Relaxed structures: R3m GeTe(11-20) on Fm-3m PbSe(100)

3 cells of GeTe(11-20) on 4 of PbSe(100), with [1-10-1] along [011]; the film is strained by +1.7% and −4.5% in the plane and −0.4% along its normal. The learned potential PET-MAD placed the film on the substrate, for up to three pairs of terminations. DFT then relaxed up to 6 Å on each side of the interface, with the rest of the substrate held and the rest of the film rigid, and the same atoms of each slab alone.

The interface (33 Ge, 32 Pb, 32 Se and 33 Te atoms), relaxed in r2SCAN+rVV10:
130
Lattice="4.3452 0 0 0 17.3808 0 0 0 60.48" pbc="T T F"
Pb 2.167 2.171 7.604
Se 4.343 4.338 7.583
Pb 2.167 6.516 7.604
Se 4.343 8.683 7.583
Pb 2.167 10.861 7.604
Se 4.343 13.028 7.583
Pb 2.167 15.206 7.604
Se 4.343 17.373 7.583
Pb 4.342 0 10.481
Se 2.168 2.169 10.488
Pb 4.342 4.345 10.481
Se 2.168 6.514 10.488
Pb 4.342 8.69 10.481
Se 2.168 10.859 10.488
Pb 4.342 13.035 10.481
Se 2.168 15.204 10.488
Se 0 0 13.69
Pb 2.173 2.173 13.69
Se 0 4.345 13.69
Pb 2.173 6.518 13.69
Se 0 8.69 13.69
Pb 2.173 10.863 13.69
Se 0 13.036 13.69
Pb 2.173 15.208 13.69
Pb 0 0 16.762
Se 2.173 2.173 16.762
Pb 0 4.345 16.762
Se 2.173 6.518 16.762
Pb 0 8.69 16.762
Se 2.173 10.863 16.762
Pb 0 13.036 16.762
Se 2.173 15.208 16.762
Se 0 0 19.835
Pb 2.173 2.173 19.835
Se 0 4.345 19.835
Pb 2.173 6.518 19.835
Se 0 8.69 19.835
Pb 2.173 10.863 19.835
Se 0 13.036 19.835
Pb 2.173 15.208 19.835
Pb 0 0 22.907
Se 2.173 2.173 22.907
Pb 0 4.345 22.907
Se 2.173 6.518 22.907
Pb 0 8.69 22.907
Se 2.173 10.863 22.907
Pb 0 13.036 22.907
Se 2.173 15.208 22.907
Pb 2.16 10.86 25.895
Pb 2.18 2.173 26.026
Pb 2.173 6.529 26.049
Se 0.009 8.72 25.962
Se 0.01 13.004 25.997
Se 0.017 4.356 26.051
Pb 2.174 15.201 26.062
Se 0.018 17.363 26.059
Se 2.199 2.172 28.915
Pb 4.325 0.089 29.017
Pb 4.309 4.332 29.002
Se 2.186 6.482 29.014
Se 2.189 15.233 29.032
Pb 4.263 8.606 29.067
Pb 4.296 13.148 29.083
Se 2.188 10.836 29.738
Ge 0.856 10.795 31.952
Te 0.403 2.279 32.106
Te 0.517 8.068 32.127
Te 0.446 13.806 32.185
Ge 0.489 16.491 32.203
Ge 0.474 4.99 32.274
Ge 2.755 2.218 33.972
Ge 2.89 8.056 34.04
Te 2.582 16.739 34.017
Te 2.593 5.176 34.077
Te 2.666 10.946 34.103
Ge 2.826 13.735 34.089
Te 0.429 2.273 36.184
Te 0.474 8.06 36.209
Ge 0.769 10.864 36.184
Te 0.463 13.864 36.216
Ge 0.705 5.053 36.32
Ge 0.717 16.649 36.307
Ge 2.964 2.255 38.279
Te 2.66 5.176 38.28
Ge 2.964 8.049 38.279
Te 2.66 10.969 38.28
Ge 2.964 13.843 38.279
Te 2.66 16.763 38.28
Te 0.487 2.279 40.361
Ge 0.792 5.152 40.36
Te 0.487 8.072 40.361
Ge 0.792 10.946 40.36
Te 0.487 13.866 40.361
Ge 0.792 16.739 40.36
Ge 2.964 2.255 42.441
Te 2.66 5.176 42.442
Ge 2.964 8.049 42.441
Te 2.66 10.969 42.442
Ge 2.964 13.843 42.441
Te 2.66 16.763 42.442
Te 0.487 2.279 44.523
Ge 0.792 5.152 44.522
Te 0.487 8.072 44.523
Ge 0.792 10.946 44.522
Te 0.487 13.866 44.523
Ge 0.792 16.739 44.522
Ge 2.964 2.255 46.603
Te 2.66 5.176 46.604
Ge 2.964 8.049 46.603
Te 2.66 10.969 46.604
Ge 2.964 13.843 46.603
Te 2.66 16.763 46.604
Ge 0.678 5.053 48.544
Ge 0.678 10.846 48.544
Ge 0.678 16.64 48.544
Te 0.468 2.314 48.681
Te 0.468 8.108 48.681
Te 0.468 13.901 48.681
Te 2.608 5.231 50.723
Te 2.608 11.025 50.723
Te 2.608 16.818 50.723
Ge 2.767 2.264 51.014
Ge 2.767 8.057 51.014
Ge 2.767 13.851 51.014
Ge 0.485 5.045 52.515
Ge 0.485 10.839 52.515
Ge 0.485 16.632 52.515
Te 0.471 2.369 52.896
Te 0.471 8.163 52.896
Te 0.471 13.957 52.896

The strained slab of R3m GeTe(11-20) alone (33 Ge and 33 Te atoms), relaxed in r2SCAN+rVV10:
66
Lattice="4.3452 0 0 0 17.3808 0 0 0 34.56" pbc="T T F"
Ge 2.165 10.445 6.633
Te 0.018 8.61 6.794
Te 0.441 2.36 6.993
Te 0.442 13.678 7.082
Ge 0.424 16.359 7.229
Ge 0.441 5.014 7.279
Ge 2.748 2.227 8.87
Ge 2.79 13.746 8.968
Te 2.55 16.72 9.024
Te 2.579 5.197 9.093
Ge 2.939 8.116 9.173
Te 2.609 10.969 9.28
Te 0.419 2.24 11.175
Te 0.469 8.039 11.203
Te 0.428 13.854 11.214
Ge 0.682 4.971 11.327
Ge 0.651 10.888 11.261
Ge 0.706 16.61 11.316
Ge 2.937 2.214 13.292
Te 2.632 5.134 13.293
Ge 2.937 8.007 13.292
Te 2.632 10.927 13.293
Ge 2.937 13.801 13.292
Te 2.632 16.721 13.293
Te 0.46 2.237 15.374
Ge 0.764 5.11 15.373
Te 0.46 8.03 15.374
Ge 0.764 10.904 15.373
Te 0.46 13.824 15.374
Ge 0.764 16.698 15.373
Ge 2.937 2.214 17.454
Te 2.632 5.134 17.455
Ge 2.937 8.007 17.454
Te 2.632 10.927 17.455
Ge 2.937 13.801 17.454
Te 2.632 16.721 17.455
Te 0.46 2.237 19.536
Ge 0.764 5.11 19.535
Te 0.46 8.03 19.536
Ge 0.764 10.904 19.535
Te 0.46 13.824 19.536
Ge 0.764 16.698 19.535
Ge 2.937 2.214 21.616
Te 2.632 5.134 21.617
Ge 2.937 8.007 21.616
Te 2.632 10.927 21.617
Ge 2.937 13.801 21.616
Te 2.632 16.721 21.617
Ge 0.651 5.011 23.557
Ge 0.651 10.804 23.557
Ge 0.651 16.598 23.557
Te 0.441 2.272 23.693
Te 0.441 8.066 23.693
Te 0.441 13.859 23.693
Te 2.58 5.189 25.736
Te 2.58 10.983 25.736
Te 2.58 16.776 25.736
Ge 2.74 2.222 26.027
Ge 2.74 8.016 26.027
Ge 2.74 13.809 26.027
Ge 0.457 5.003 27.528
Ge 0.457 10.797 27.528
Ge 0.457 16.59 27.528
Te 0.443 2.328 27.909
Te 0.443 8.121 27.909
Te 0.443 13.915 27.909
